Relaxed surfaces of Sc4AlZnRu2 (P4/mmm)

Miller indices refer to the conventional cell with roughly a = 4.6 Å, c = 6.5 Å. A slab's termination, or an adsorbate's site, needn't be the most stable one. Unless it was free, the lattice is the bulk crystal's, which may come from another functional.

A (100) slab (3 Al, 6 Ru, 12 Sc and 3 Zn atoms), relaxed in r2SCAN with the first 8 atoms held:
24
Lattice="4.6141 0 0 0 6.5507 0 0 0 26.4353" pbc="T T F"
Al 0 0 12.064
Sc 2.307 1.658 12.064
Ru 0 3.275 12.064
Sc 2.307 4.893 12.064
Ru 2.307 0 14.371
Sc 0 1.658 14.371
Zn 2.307 3.275 14.371
Sc 0 4.893 14.371
Sc 2.307 1.697 7.391
Sc 2.307 4.853 7.391
Al 0 0 7.462
Ru 0 3.275 7.71
Ru 2.307 0 9.69
Zn 2.307 3.275 9.716
Sc 0 1.669 9.768
Sc 0 4.881 9.768
Al 0 0 16.747
Sc 2.307 1.661 16.654
Sc 2.307 4.889 16.654
Ru 0 3.275 16.766
Ru 2.307 0 18.641
Zn 2.307 3.275 18.92
Sc 0 1.612 19.068
Sc 0 4.939 19.068

A (101) slab (6 Al, 12 Ru, 24 Sc and 6 Zn atoms), relaxed in r2SCAN with the first 16 atoms held:
48
Lattice="8.0126 0 0 0 9.2282 0 0 0 25.2854" pbc="T T F"
Al 5.356 0 11.222
Zn 1.349 2.307 11.222
Al 5.356 4.614 11.222
Zn 1.349 6.921 11.222
Sc 2.672 0 12.154
Sc 6.711 2.307 12.177
Sc 2.672 4.614 12.154
Sc 6.711 6.921 12.177
Ru 0.021 0 13.108
Ru 4.027 2.307 13.108
Ru 0.021 4.614 13.108
Ru 4.027 6.921 13.108
Sc 1.343 2.307 14.04
Sc 1.343 6.921 14.04
Sc 5.382 0 14.063
Sc 5.382 4.614 14.063
Al 6.477 7.164 6.983
Al 7.811 0.043 7.63
Zn 4.002 6.633 7.59
Zn 3.872 2.765 7.695
Sc 4.973 0.134 8.25
Sc 1.178 2.471 8.417
Sc 5.82 4.615 8.366
Sc 1.24 6.772 8.367
Ru 2.526 0.005 9.316
Ru 2.817 4.632 9.294
Ru 6.653 2.228 9.402
Ru 6.688 6.947 9.49
Sc 0.036 0.002 10.349
Sc 3.966 2.31 10.293
Sc 0.079 4.6 10.339
Sc 3.966 6.935 10.264
Al 2.697 0.005 15.018
Zn 6.711 2.305 15.01
Al 2.694 4.613 15.01
Zn 6.708 6.922 15.007
Sc 4.062 2.31 16.032
Sc 0.005 4.615 16.003
Sc 4.058 6.919 16.015
Sc 0.006 9.225 16.014
Ru 1.398 2.309 16.704
Ru 5.344 4.614 16.742
Ru 1.397 6.915 16.705
Ru 5.338 9.225 16.739
Sc 6.75 2.316 17.797
Sc 2.652 4.622 17.837
Sc 6.716 6.91 17.793
Sc 2.69 9.217 17.837

A (112) slab (5 Al, 10 Ru, 20 Sc and 5 Zn atoms), relaxed in r2SCAN:
40
Lattice="6.5253 0 0 0 9.2462 0 0 0 24.1747" pbc="T T F"
Sc 1.658 2.294 7.355
Sc 4.867 2.294 7.355
Sc 1.677 6.997 7.438
Sc 4.849 6.997 7.438
Zn 0 0.017 7.544
Al 0 4.638 7.479
Ru 3.263 0.086 7.783
Ru 3.263 4.545 7.765
Ru 0 2.348 9.715
Al 3.263 2.357 9.672
Ru 0 6.959 9.683
Sc 1.63 0.022 9.792
Sc 4.896 0.022 9.792
Sc 1.648 4.676 9.811
Sc 4.878 4.676 9.811
Zn 3.263 6.979 9.757
Al 0 0.036 12.087
Ru 3.263 0.036 12.087
Sc 1.636 2.358 12.082
Sc 4.889 2.358 12.082
Zn 0 4.659 12.087
Ru 3.263 4.659 12.087
Sc 1.636 6.96 12.092
Sc 4.889 6.96 12.092
Sc 1.63 0.05 14.383
Sc 4.896 0.05 14.383
Zn 3.263 2.339 14.417
Sc 1.648 4.642 14.363
Sc 4.878 4.642 14.363
Ru 0 2.359 14.491
Ru 0 6.97 14.459
Al 3.263 6.961 14.503
Ru 3.263 4.773 16.41
Ru 3.263 9.232 16.392
Zn 0 0.054 16.631
Sc 1.677 2.321 16.737
Sc 4.849 2.321 16.737
Al 0 4.68 16.696
Sc 1.658 7.024 16.819
Sc 4.867 7.024 16.819

A (110) slab (4 Al, 8 Ru, 16 Sc and 4 Zn atoms), relaxed in r2SCAN:
32
Lattice="6.5253 0 0 0 6.5507 0 0 0 27.9507" pbc="T T F"
Al 2.136 1.191 8.027
Sc 5.387 2.169 7.966
Sc 4.364 5.496 7.961
Zn 1.041 4.39 8.074
Ru 6.501 0.023 9.104
Ru 3.302 3.225 9.091
Sc 4.485 1.186 10.625
Sc 1.257 1.903 10.614
Sc 5.212 4.445 10.614
Sc 1.985 5.152 10.558
Zn 3.181 3.246 12.222
Al 0.053 6.434 12.235
Ru 0.091 3.361 12.413
Ru 3.155 6.532 12.435
Sc 4.913 1.608 13.872
Sc 4.858 4.844 13.935
Sc 1.595 1.688 13.97
Sc 1.65 4.925 14.033
Ru 6.417 0.001 15.47
Ru 3.353 3.172 15.493
Al 3.316 0.099 15.67
Zn 6.444 3.287 15.683
Sc 5.248 1.381 17.347
Sc 1.949 2.087 17.291
Sc 4.52 4.63 17.291
Sc 1.223 5.346 17.28
Ru 0.039 3.308 18.814
Ru 3.238 6.509 18.802
Zn 4.303 2.143 19.831
Sc 1.101 1.036 19.944
Sc 2.124 4.364 19.939
Al 5.399 5.342 19.878

A (111) slab (8 Al, 16 Ru, 32 Sc and 8 Zn atoms), relaxed in r2SCAN:
64
Lattice="6.5253 0 0 0 14.6366 0 0 0 26.5819" pbc="T T F"
Al 1.336 1.69 7.27
Ru 3.178 14.531 7.912
Zn 3.754 2.561 7.955
Sc 4.618 12.006 8.009
Sc 4.845 5.113 8.146
Sc 1.378 12.854 8.223
Sc 1.706 4.701 8.272
Ru 6.502 3.043 8.892
Zn 0.248 10.385 8.956
Ru 3.041 10.536 9.144
Sc 5.289 0.57 9.257
Sc 1.713 8.033 9.503
Sc 4.868 8.229 9.501
Sc 1.927 0.92 9.852
Ru 3.286 5.901 10.229
Al 3.38 13.192 10.188
Al 6.462 5.906 10.254
Ru 6.496 13.132 10.413
Sc 4.745 3.594 10.85
Sc 1.545 3.684 11.129
Sc 4.894 10.949 11.091
Sc 1.649 11.061 11.194
Zn 6.386 1.477 11.729
Ru 0.031 8.76 11.688
Zn 3.224 8.795 11.743
Ru 3.334 1.527 11.924
Sc 1.612 6.636 12.497
Sc 4.89 6.675 12.505
Sc 4.919 13.919 12.495
Sc 1.685 13.946 12.555
Ru 6.426 4.44 13.138
Al 3.345 4.388 13.162
Al 6.448 11.747 13.344
Ru 3.368 11.695 13.368
Sc 1.583 2.19 13.951
Sc 4.875 2.217 14.011
Sc 1.656 9.5 14.009
Sc 4.904 9.46 14.001
Ru 6.46 14.608 14.582
Zn 3.408 0.022 14.778
Zn 0.044 7.34 14.764
Ru 3.237 7.376 14.818
Sc 1.62 5.074 15.312
Sc 4.9 5.186 15.415
Sc 1.724 12.451 15.376
Sc 5.05 12.542 15.657
Ru 3.298 3.003 16.093
Al 6.414 2.943 16.318
Al 3.333 10.23 16.252
Ru 6.507 10.234 16.277
Sc 1.341 0.577 16.654
Sc 4.926 7.906 17.005
Sc 1.555 8.103 17.003
Sc 4.504 0.929 17.25
Ru 0.228 5.6 17.362
Zn 3.02 5.751 17.55
Ru 3.291 13.093 17.614
Sc 1.56 11.435 18.232
Sc 1.891 3.282 18.283
Sc 4.949 11.023 18.361
Sc 5.177 4.13 18.497
Ru 0.09 1.605 18.594
Zn 6.038 13.575 18.554
Al 1.932 14.445 19.236

A (201) slab (10 Al, 20 Ru, 40 Sc and 10 Zn atoms), relaxed in r2SCAN with the first 32 atoms held:
80
Lattice="9.2282 0 0 0 13.8902 0 0 0 26.331" pbc="T T F"
Zn 2.307 0.79 11.265
Zn 6.921 0.79 11.265
Ru 0 7.735 11.265
Ru 4.614 7.735 11.265
Sc 0 2.316 11.802
Sc 4.614 2.316 11.802
Sc 2.307 9.261 11.802
Sc 6.921 9.261 11.802
Ru 2.307 3.88 12.353
Ru 6.921 3.88 12.353
Al 0 10.825 12.353
Al 4.614 10.825 12.353
Sc 0 5.443 12.904
Sc 4.614 5.443 12.904
Sc 2.307 12.389 12.904
Sc 6.921 12.389 12.904
Ru 0 0.024 13.441
Ru 4.614 0.024 13.441
Zn 2.307 6.969 13.441
Zn 6.921 6.969 13.441
Sc 2.307 1.549 13.978
Sc 6.921 1.549 13.978
Sc 0 8.495 13.978
Sc 4.614 8.495 13.978
Al 0 3.113 14.529
Al 4.614 3.113 14.529
Ru 2.307 10.058 14.529
Ru 6.921 10.058 14.529
Sc 2.307 4.677 15.08
Sc 6.921 4.677 15.08
Sc 0 11.622 15.08
Sc 4.614 11.622 15.08
Sc 0.069 3.559 7.562
Sc 4.687 3.573 7.562
Ru 2.031 5.199 8.367
Ru 6.653 5.198 8.367
Sc 0.006 6.909 8.477
Sc 4.622 6.913 8.481
Sc 2.319 13.83 8.594
Sc 6.931 13.831 8.593
Zn 2.296 8.563 9.137
Zn 6.908 8.56 9.137
Ru 0.025 1.537 9.247
Ru 4.638 1.537 9.251
Sc 4.61 10.221 9.521
Sc 9.221 10.226 9.523
Sc 2.334 3.014 9.666
Sc 6.945 3.012 9.665
Al 0.066 4.659 10.149
Al 4.684 4.659 10.151
Ru 2.306 11.614 10.328
Ru 6.918 11.616 10.329
Sc 2.311 6.218 10.742
Sc 6.931 6.219 10.744
Sc 4.616 13.147 10.698
Sc 0.002 13.157 10.701
Ru 4.615 5.97 15.573
Ru 0 6.227 15.616
Zn 2.287 13.139 15.647
Zn 6.935 13.141 15.646
Sc 4.612 0.802 16.102
Sc 9.227 0.842 16.16
Sc 2.456 7.617 16.245
Sc 6.771 7.615 16.247
Ru 2.303 2.407 16.557
Ru 6.922 2.406 16.559
Al 9.227 9.15 16.701
Al 4.616 9.488 16.827
Al 0.001 3.645 17.134
Sc 4.612 3.671 17.352
Sc 2.194 10.962 17.42
Sc 7.034 10.964 17.415
Ru 4.621 12.421 17.542
Ru 0.02 12.622 17.48
Zn 2.142 4.989 17.719
Zn 7.085 4.984 17.72
Sc 9.227 6.644 18.106
Sc 2.383 0.315 18.214
Sc 6.84 0.322 18.213
Al 4.624 12.235 19.806

A (113) slab (12 Al, 24 Ru, 48 Sc and 12 Zn atoms), relaxed in r2SCAN:
96
Lattice="6.5253 0 0 0 23.5557 0 0 0 25.788" pbc="T T F"
Zn 0 22.049 7.573
Sc 1.625 13.351 7.882
Sc 4.9 13.351 7.882
Sc 1.644 1.334 7.969
Sc 4.881 1.334 7.969
Ru 3.263 22.925 8.011
Al 3.263 15.589 8.287
Al 0 3.615 8.52
Ru 0 15.252 8.529
Sc 1.586 17.881 8.694
Sc 4.939 17.881 8.694
Ru 3.263 3.544 8.758
Sc 1.675 5.918 8.886
Sc 4.85 5.918 8.886
Zn 3.263 20.191 8.995
Ru 0 19.989 9.283
Zn 0 8.101 9.427
Sc 1.663 10.364 9.487
Sc 4.862 10.364 9.487
Ru 3.263 8.088 9.668
Sc 1.599 22.279 9.842
Sc 4.926 22.279 9.842
Ru 3.263 12.692 9.963
Al 0 12.68 10.06
Al 3.263 0.932 10.209
Ru 0 1.006 10.3
Sc 1.618 15.018 10.588
Sc 4.908 15.018 10.588
Sc 1.657 3.205 10.795
Sc 4.868 3.205 10.795
Zn 0 17.317 10.938
Ru 3.263 17.285 10.885
Ru 0 5.447 11.122
Zn 3.263 5.458 11.167
Sc 1.64 19.533 11.397
Sc 4.885 19.533 11.397
Sc 1.614 7.677 11.64
Sc 4.911 7.677 11.64
Ru 0 10.037 11.762
Al 3.263 9.975 11.752
Ru 3.263 21.78 12.085
Al 0 21.753 12.157
Sc 1.64 12.247 12.329
Sc 4.886 12.247 12.329
Sc 1.639 0.492 12.568
Sc 4.886 0.492 12.568
Ru 0 14.502 12.755
Zn 3.263 14.484 12.796
Zn 0 2.801 12.992
Ru 3.263 2.783 13.033
Sc 1.624 16.793 13.22
Sc 4.902 16.793 13.22
Sc 1.623 5.038 13.459
Sc 4.902 5.038 13.459
Al 3.263 19.088 13.631
Ru 0 19.061 13.703
Ru 3.263 7.248 14.026
Al 0 7.31 14.036
Sc 1.649 9.608 14.148
Sc 4.877 9.608 14.148
Sc 1.623 21.308 14.391
Sc 4.903 21.308 14.391
Zn 0 11.828 14.621
Ru 3.263 11.838 14.666
Ru 0 0 14.903
Zn 3.263 23.524 14.85
Sc 1.606 14.08 14.993
Sc 4.92 14.08 14.993
Sc 1.645 2.267 15.2
Sc 4.88 2.267 15.2
Ru 3.263 16.279 15.488
Al 0 16.353 15.579
Al 3.263 4.606 15.728
Ru 0 4.594 15.825
Sc 1.663 18.562 15.946
Sc 4.862 18.562 15.946
Ru 0 9.198 16.12
Sc 1.6 6.922 16.301
Sc 4.926 6.922 16.301
Zn 3.263 9.184 16.361
Ru 3.263 20.852 16.505
Zn 0 20.65 16.793
Sc 1.588 11.368 16.902
Sc 4.938 11.368 16.902
Ru 0 13.742 17.03
Sc 1.676 22.96 17.094
Sc 4.849 22.96 17.094
Ru 3.263 2.033 17.259
Al 3.263 13.671 17.268
Al 0 1.696 17.501
Sc 1.618 15.952 17.819
Sc 4.907 15.952 17.819
Ru 0 17.916 17.777
Sc 1.637 3.934 17.906
Sc 4.888 3.934 17.906
Zn 3.263 18.792 18.215

A (211) slab (12 Al, 24 Ru, 48 Sc and 12 Zn atoms), relaxed in r2SCAN:
96
Lattice="9.2462 0 0 -4.5692 15.3276 0 0 0 26.7089" pbc="T T F"
Zn 6.827 5.225 7.376
Al 4.672 12.893 7.494
Sc 4.582 3.037 8.026
Sc 0.167 3.302 7.95
Sc 2.404 10.707 7.989
Sc -2.336 10.821 7.965
Ru -0.281 5.539 8.699
Ru 2.505 13.164 8.709
Sc 2.09 0.627 8.821
Sc 7.149 0.656 8.839
Ru 4.793 5.551 8.844
Sc 4.691 8.285 8.84
Ru -2.445 13.29 8.786
Sc -0.035 8.369 8.886
Al 7 3.499 9.432
Al 0.042 11.213 9.398
Zn 2.375 3.299 9.548
Zn 4.654 11.055 9.49
Sc 2.269 6.177 9.577
Sc 0.057 14.104 9.598
Sc 6.945 6.365 10.058
Sc 4.619 13.949 10.105
Ru 4.64 1.435 10.249
Ru -2.286 9.189 10.235
Ru 0.003 1.51 10.335
Ru 2.323 9.074 10.268
Sc 0.044 4.213 10.945
Sc -2.302 11.826 10.947
Sc 2.357 11.848 10.925
Sc 4.64 4.097 10.974
Al 4.448 6.867 11.284
Zn 0.144 6.984 11.295
Al -2.153 14.585 11.282
Zn 2.205 14.643 11.295
Sc 4.653 9.671 11.842
Sc 2.328 2.035 11.936
Sc 6.94 2.024 11.861
Sc 0.001 9.712 11.867
Ru 0.021 12.566 12.321
Ru 6.972 4.833 12.448
Ru 2.347 4.875 12.356
Ru 4.647 12.467 12.452
Sc 4.617 0.001 12.871
Sc 2.284 7.624 12.884
Sc 6.953 7.645 12.861
Sc 4.676 15.288 12.906
Zn -2.317 10.435 13.318
Al 2.358 10.437 13.349
Al -0.019 2.783 13.36
Zn 4.655 2.785 13.391
Sc 0.054 5.596 13.825
Sc 4.632 5.574 13.848
Sc -2.279 13.218 13.838
Sc 2.34 13.259 13.803
Ru 6.938 0.753 14.257
Ru 4.612 8.387 14.261
Ru 2.318 0.654 14.388
Ru -0.009 8.345 14.353
Sc 2.337 3.508 14.842
Sc 0.011 11.184 14.773
Sc 4.644 11.196 14.848
Sc 6.932 3.549 14.867
Zn 2.195 6.236 15.414
Al 7.136 6.353 15.425
Zn 4.811 13.904 15.414
Al -0.078 13.962 15.427
Sc -2.302 9.123 15.735
Sc -0.018 1.372 15.784
Sc 4.641 1.394 15.762
Sc 2.294 9.007 15.764
Ru 0.016 4.146 16.44
Ru 2.336 11.71 16.374
Ru 4.624 4.031 16.474
Ru -2.301 11.785 16.46
Sc 2.397 14.598 16.604
Sc 4.639 6.855 16.651
Sc 0.069 7.043 17.131
Sc -2.288 14.444 17.111
Zn 6.931 2.165 17.219
Zn -0.037 9.92 17.16
Al 2.297 2.007 17.311
Al 4.585 9.721 17.277
Sc 2.373 4.851 17.823
Sc 6.894 4.935 17.869
Ru 6.792 7.669 17.865
Sc 0.249 12.593 17.888
Sc 4.436 12.564 17.87
Ru 0.214 15.257 17.923
Ru 9.079 0.056 18
Ru 2.62 7.681 18.01
Sc 4.674 2.399 18.744
Sc -0.065 2.513 18.72
Sc -2.244 10.183 18.683
Sc 2.172 9.918 18.759
Al 6.913 0.327 19.215
Zn 4.757 7.995 19.333

A (103) slab (12 Al, 24 Ru, 48 Sc and 12 Zn atoms), relaxed in r2SCAN:
96
Lattice="9.2282 0 0 0 15.3141 0 0 0 26.7423" pbc="T T F"
Zn 0.157 3.064 7.561
Al 1.937 10.767 7.612
Sc 2.402 0.822 7.991
Sc 7.018 0.884 8.046
Ru 9.076 5.776 7.994
Sc 9.072 8.501 7.957
Sc 4.602 8.558 8.015
Ru 2.51 13.238 7.968
Al 4.407 11.314 8.441
Zn 7.047 3.571 8.514
Sc 2.171 6.29 8.796
Sc 0.167 13.878 8.879
Sc 6.851 6.303 8.957
Sc 4.694 14.041 9.021
Ru 0.029 1.332 9.419
Ru 2.347 9.058 9.397
Ru 4.694 1.362 9.53
Ru 6.84 8.948 9.551
Sc 4.586 4.062 9.738
Sc 6.937 11.694 9.798
Sc 0.063 4.272 10.026
Sc 2.264 11.994 10.149
Al 4.473 6.923 10.349
Al 9.188 7.046 10.329
Zn 7.091 14.53 10.323
Zn 2.349 14.753 10.346
Sc 2.309 2.184 10.788
Sc 0.01 9.874 10.805
Sc 6.98 2.064 10.91
Sc 4.571 9.771 10.941
Ru 2.369 4.947 11.362
Ru 6.871 4.863 11.387
Ru 4.677 12.541 11.413
Ru 9.169 12.58 11.428
Sc 4.678 0.014 11.872
Sc 2.248 7.709 11.928
Sc 6.869 7.67 11.904
Sc 0.062 15.307 11.898
Al 4.595 2.83 12.293
Zn 6.945 10.441 12.321
Al 0.08 2.789 12.441
Zn 2.252 10.466 12.461
Sc 6.95 13.205 12.816
Sc -0.001 5.624 12.906
Sc 4.587 5.599 12.87
Sc 2.323 13.277 12.919
Ru 2.369 0.758 13.335
Ru 9.174 8.398 13.328
Ru 6.983 0.675 13.408
Ru 4.56 8.35 13.415
Sc 6.937 3.471 13.823
Sc 4.613 11.123 13.836
Sc 2.336 3.543 13.927
Sc 9.201 11.148 13.872
Zn 6.866 6.282 14.282
Al 4.694 13.959 14.301
Zn 2.331 6.307 14.421
Al 9.209 13.918 14.449
Sc 4.676 1.44 14.844
Sc 6.862 9.038 14.815
Sc 2.255 9.077 14.838
Sc 0.064 1.42 14.87
Ru 0.063 4.206 15.33
Ru 4.555 4.168 15.314
Ru 6.983 11.801 15.38
Ru 2.257 11.885 15.355
Sc 9.185 6.977 15.801
Sc 2.366 14.684 15.832
Sc 4.624 6.874 15.938
Sc 6.923 14.564 15.954
Zn 6.963 1.995 16.396
Zn 2.477 2.217 16.419
Al 4.574 9.702 16.413
Al 9.087 9.825 16.393
Sc 6.878 4.754 16.593
Sc 4.677 12.476 16.716
Sc 2.323 5.054 16.944
Sc 9.2 12.686 17.005
Ru 0.079 0.072 17.212
Ru 2.226 7.8 17.191
Ru 4.643 0.102 17.324
Ru 6.961 7.69 17.345
Sc 0.08 2.707 17.721
Sc 2.237 10.444 17.786
Sc 4.781 2.869 17.863
Sc 6.785 10.457 17.947
Zn 2.433 13.177 18.229
Al 9.021 5.433 18.302
Sc 2.404 0.55 18.696
Sc 9.216 8.189 18.727
Ru 4.462 10.971 18.748
Sc 7.017 0.612 18.751
Ru 7.124 3.509 18.775
Sc 4.458 8.246 18.785
Al 6.551 5.981 19.13
Zn 4.771 13.683 19.181
